Relaxed point defects in PAsB2 (Pna21)

Each is one defect in a periodic cell, named by the atoms that it adds and removes. Nearby atoms may have rearranged, and its site needn't be the most stable one. Unless it was free, the lattice is the bulk crystal's, which may come from another functional.

B in place of one P atom (As40B81P39, charge -2), relaxed in r2SCAN:
160
Lattice="0 13.1077 0 5.6719 6.5539 -10.8667 -11.3438 6.5539 -5.4333" pbc="T T T"
B -5.251 13.866 -14.479
B -2.42 15.615 -14.324
B -5.25 20.423 -14.322
B -2.413 22.179 -14.321
B -2.318 12.234 -14.219
B -5.152 17.256 -14.219
B -2.315 18.779 -14.213
B -5.15 23.826 -14.222
P -3.294 10.659 -13.593
P -6.111 12.316 -13.619
P -0.463 12.286 -13.591
As -3.36 13.919 -13.608
As -6.136 15.54 -13.607
As -0.495 15.571 -13.584
P -3.296 17.202 -13.591
P -6.123 18.835 -13.592
P -0.455 18.84 -13.588
As -3.323 20.477 -13.581
As -6.15 22.132 -13.586
As -0.485 22.125 -13.58
B -3.26 10.594 -11.608
B 2.427 10.576 -11.599
B -0.424 12.345 -11.607
B -6.094 12.351 -11.626
B -3.261 17.147 -11.607
B 2.423 17.162 -11.597
B -6.098 18.9 -11.607
B -0.422 18.902 -11.603
B -0.521 8.951 -11.495
B -3.36 13.988 -11.515
B 2.317 13.988 -11.495
B -6.196 15.507 -11.513
B -0.523 15.508 -11.499
B -3.36 20.542 -11.496
B 2.321 20.54 -11.486
B -6.198 22.062 -11.5
P -2.381 9.012 -10.872
P 3.335 8.992 -10.875
As 0.494 10.644 -10.867
As -5.191 10.651 -10.87
As -8.017 12.293 -10.867
As -2.353 12.3 -10.869
As 3.327 12.29 -10.865
P -5.217 13.932 -10.879
P 0.456 13.93 -10.875
P -8.049 15.565 -10.874
P -2.383 15.56 -10.877
P 3.296 15.569 -10.872
As -5.191 17.197 -10.868
As 0.493 17.201 -10.867
As -8.025 18.85 -10.858
As -2.35 18.847 -10.864
As 3.367 18.864 -10.871
P -5.22 20.484 -10.872
P 0.463 20.484 -10.872
P -8.056 22.116 -10.868
B 0.43 7.316 -8.887
B -8.096 9.059 -8.884
B -2.411 9.069 -8.888
B 3.272 9.069 -8.892
B -5.247 13.868 -8.892
B 0.426 13.869 -8.891
B -8.086 15.627 -8.887
B -2.411 15.623 -8.891
B 3.263 15.624 -8.889
B -5.253 20.423 -8.886
B 3.368 5.676 -8.788
B -5.151 10.706 -8.782
B 0.527 10.71 -8.783
B -7.988 12.225 -8.78
B -2.312 12.228 -8.783
B 3.361 12.228 -8.781
B -5.151 17.267 -8.781
B 0.527 17.263 -8.783
B -7.997 18.794 -8.773
B -2.312 18.782 -8.779
P 2.388 10.648 -8.158
P -3.292 10.654 -8.154
P -6.128 12.286 -8.155
P -0.454 12.286 -8.155
P -3.292 17.207 -8.153
P 2.387 17.213 -8.158
P -0.452 18.841 -8.154
As -3.324 7.369 -8.145
As 2.362 7.37 -8.15
As -6.169 9.015 -8.144
As -0.482 9.017 -8.148
P -8.968 10.649 -8.149
As -8.993 13.923 -8.146
As -3.321 13.923 -8.146
As 2.355 13.924 -8.147
As -6.157 15.571 -8.148
As -0.483 15.571 -8.149
P -8.965 17.212 -8.147
P -6.137 18.842 -8.15
As -9.019 20.48 -8.106
B 2.411 4.039 -6.173
B -0.424 5.792 -6.169
B -8.942 10.587 -6.162
B -3.264 10.594 -6.168
B 2.411 10.594 -6.172
B -6.099 12.345 -6.169
B -0.425 12.348 -6.173
B -3.263 17.144 -6.168
B -8.937 17.153 -6.161
B -6.117 18.9 -6.164
B -3.365 7.433 -6.059
B 2.314 7.434 -6.064
B -6.222 8.95 -6.057
B -0.524 8.954 -6.062
B -9.032 13.988 -6.059
B -3.358 13.986 -6.06
B 2.311 13.987 -6.066
B -6.198 15.507 -6.061
B -0.524 15.505 -6.068
B -9.191 7.435 -6.007
As 0.485 4.089 -5.425
As -2.352 5.738 -5.427
B -10.892 7.375 -5.435
P -5.229 7.376 -5.439
P 0.457 7.377 -5.436
P -8.095 8.979 -5.441
P -2.383 9.01 -5.435
As -10.876 10.598 -5.435
As -5.195 10.64 -5.429
As 0.486 10.649 -5.423
As -8.03 12.288 -5.432
As -2.349 12.293 -5.421
P -10.893 13.93 -5.44
P -5.219 13.929 -5.438
P 0.455 13.931 -5.439
P -8.058 15.568 -5.439
P -2.379 15.562 -5.433
As -10.871 17.248 -5.439
As -5.193 17.205 -5.429
As -8.062 18.88 -5.435
B -5.251 7.316 -3.453
B 0.421 7.315 -3.45
B -5.245 13.869 -3.452
B 0.424 13.872 -3.467
B -2.409 9.072 -3.45
B -2.397 15.62 -3.449
B 0.517 4.141 -3.341
B -5.145 4.157 -3.344
B -2.311 5.673 -3.342
B -5.145 10.708 -3.345
B 0.519 10.725 -3.337
B -2.298 12.233 -3.336
As -0.476 2.442 -2.672
P -3.284 4.092 -2.717
P -0.451 5.726 -2.715
As -3.323 7.37 -2.713
As -0.48 9.024 -2.706
P -3.285 10.66 -2.715
P -0.443 12.311 -2.684
As -3.318 13.924 -2.705
B -0.414 5.779 -0.73
B -0.348 12.485 -0.686
B -0.451 2.26 -0.575
B -0.513 8.966 -0.622

B in place of one As atom (As39B81P40, charge -2), relaxed in r2SCAN:
160
Lattice="0 13.1077 0 5.6719 6.5539 -10.8667 -11.3438 6.5539 -5.4333" pbc="T T T"
B -5.147 17.266 -14.442
B -5.251 13.876 -14.325
B -2.419 15.628 -14.326
B -5.247 20.414 -14.327
B -2.412 22.175 -14.319
B -2.314 12.231 -14.211
B -2.317 18.778 -14.221
B -5.15 23.816 -14.215
P -3.291 10.653 -13.588
P -6.124 12.292 -13.592
P -0.454 12.287 -13.587
As -3.327 13.928 -13.582
As -6.132 15.607 -13.622
As -0.493 15.571 -13.584
P -3.331 17.21 -13.633
P -6.106 18.805 -13.633
P -0.461 18.84 -13.592
As -3.323 20.47 -13.583
As -6.151 22.117 -13.585
As -0.483 22.124 -13.579
B -3.259 10.593 -11.603
B 2.423 10.595 -11.593
B -6.1 12.346 -11.606
B -0.42 12.345 -11.602
B -3.266 17.146 -11.636
B 2.42 17.145 -11.602
B -6.091 18.892 -11.635
B -0.418 18.904 -11.607
B -0.519 8.954 -11.494
B -3.36 13.986 -11.498
B 2.334 13.966 -11.489
B -6.193 15.509 -11.523
B -0.52 15.502 -11.5
B -3.358 20.542 -11.499
B 2.34 20.565 -11.49
B -6.199 22.058 -11.499
P -2.378 9.008 -10.871
P 3.352 9.037 -10.871
As -5.189 10.644 -10.865
As 0.496 10.647 -10.865
As -8.028 12.289 -10.855
As -2.349 12.296 -10.864
As 3.385 12.269 -10.868
P -5.222 13.933 -10.878
P 0.468 13.925 -10.873
P -8.048 15.561 -10.877
P -2.384 15.567 -10.881
P 3.297 15.553 -10.872
As -5.186 17.197 -10.875
As 0.489 17.199 -10.869
As -8.016 18.846 -10.87
As -2.352 18.844 -10.873
As 3.327 18.856 -10.865
P -5.22 20.477 -10.879
P 0.47 20.489 -10.873
P -8.058 22.118 -10.865
B 0.43 7.314 -8.889
B -8.1 9.081 -8.876
B -2.411 9.068 -8.886
B 3.272 9.071 -8.89
B -5.253 13.864 -8.889
B 0.428 13.868 -8.889
B -8.084 15.619 -8.89
B -2.412 15.623 -8.894
B 3.263 15.62 -8.889
B -5.252 20.424 -8.89
B 3.361 5.676 -8.781
B -5.154 10.708 -8.779
B 0.529 10.709 -8.781
B -8.001 12.212 -8.765
B -2.312 12.228 -8.779
B 3.367 12.225 -8.787
B -5.147 17.263 -8.787
B 0.526 17.262 -8.786
B -7.986 18.783 -8.782
B -2.311 18.781 -8.785
P -3.294 10.653 -8.153
P 2.39 10.653 -8.158
P -0.452 12.286 -8.154
As -0.484 15.569 -8.151
P -8.963 17.206 -8.154
P -3.29 17.207 -8.155
P 2.385 17.206 -8.157
P -6.128 18.839 -8.155
P -0.453 18.84 -8.158
As -3.323 7.367 -8.146
As 2.359 7.375 -8.148
As -6.171 9.018 -8.143
As -0.482 9.016 -8.147
P -9.002 10.649 -8.109
P -6.14 12.282 -8.149
As -8.994 13.92 -8.137
As -3.324 13.923 -8.147
As 2.358 13.916 -8.149
As -6.157 15.572 -8.148
As -8.997 20.478 -8.14
B 2.409 4.037 -6.176
B -0.425 5.791 -6.175
B -3.268 10.592 -6.168
B 2.412 10.591 -6.174
B -6.126 12.342 -6.163
B -0.425 12.347 -6.168
B -8.932 17.146 -6.167
B -3.259 17.146 -6.168
B -6.099 18.901 -6.169
B -9.035 7.436 -6.053
B -3.366 7.432 -6.059
B 2.312 7.431 -6.062
B -0.525 8.949 -6.06
B -6.231 8.961 -6.057
B -9.155 10.591 -6.096
B -9.031 13.982 -6.05
B -3.365 13.988 -6.06
B 2.311 13.986 -6.063
B -6.198 15.507 -6.062
B -0.526 15.506 -6.07
As 0.483 4.09 -5.435
As -2.348 5.739 -5.419
P -10.893 7.437 -5.439
P -5.231 7.384 -5.436
P 0.454 7.37 -5.43
P -8.11 9.043 -5.44
P -2.385 9.008 -5.435
B -10.857 10.648 -5.436
As -5.201 10.646 -5.43
As 0.487 10.644 -5.428
As -8.077 12.258 -5.436
As -2.354 12.293 -5.428
P -10.888 13.868 -5.442
P -5.229 13.923 -5.437
P 0.453 13.934 -5.433
P -8.057 15.559 -5.437
P -2.379 15.563 -5.431
As -10.864 17.199 -5.433
As -5.188 17.201 -5.429
As -8.028 18.851 -5.429
B -5.245 7.317 -3.451
B -5.244 13.867 -3.451
B 0.521 4.15 -3.37
B 0.421 7.294 -3.439
B -2.41 9.065 -3.45
B 0.418 13.885 -3.445
B -2.393 15.627 -3.444
B -5.142 4.156 -3.344
B -2.293 5.669 -3.33
B -5.148 10.708 -3.346
B 0.52 10.708 -3.342
B -2.311 12.231 -3.343
As -0.469 2.49 -2.663
P -3.283 4.099 -2.712
P -0.434 5.7 -2.673
As -3.315 7.36 -2.707
As -0.482 9.006 -2.707
P -3.289 10.653 -2.72
P -0.452 12.295 -2.716
As -3.313 13.932 -2.709
B -0.305 5.603 -0.659
B -0.416 12.375 -0.73
B -0.408 2.587 -0.552
B -0.514 8.922 -0.623
